Relaxed surfaces of Te21Ba2Bi12 (R-3)

Miller indices refer to the conventional cell with roughly a = 11.8 Å, c = 31.0 Å. A slab's termination, or an adsorbate's site, needn't be the most stable one. Unless it was free, the lattice is the bulk crystal's, which may come from another functional.

A (0001) slab (2 Ba, 12 Bi and 21 Te atoms), relaxed in r2SCAN+rVV10:
35
Lattice="11.8172 0 0 -5.9086 10.234 0 0 0 23.5391" pbc="T T F"
Te 2.017 4.487 7.879
Te -3.031 6.244 7.879
Te 1.014 9.737 7.879
Te 2.548 0.375 8.117
Te 10.218 2.019 8.117
Te 5.909 3.411 8.123
Te 4.96 7.84 8.117
Ba 0 6.823 9.345
Bi 5.102 0.982 9.747
Bi 8.416 3.927 9.747
Bi 4.209 5.325 9.747
Bi 0.963 2.395 9.764
Bi -4.316 8.202 9.764
Bi 3.353 9.87 9.764
Te -0.829 4.413 11.729
Te 2.502 7.31 11.729
Te -1.673 8.746 11.729
Te 0 0 11.77
Te 7.581 1.488 11.811
Te 3.407 2.924 11.811
Te 6.738 5.821 11.811
Bi 2.556 0.364 13.775
Bi 10.224 2.032 13.775
Bi 1.7 4.909 13.792
Bi -2.507 6.307 13.792
Bi 4.946 7.839 13.775
Bi 0.807 9.252 13.792
Ba 5.909 3.411 14.194
Te 0.949 2.394 15.423
Te 0 6.823 15.416
Te -4.31 8.215 15.423
Te 3.361 9.859 15.423
Te 4.894 0.497 15.66
Te 8.94 3.99 15.66
Te 3.892 5.747 15.66
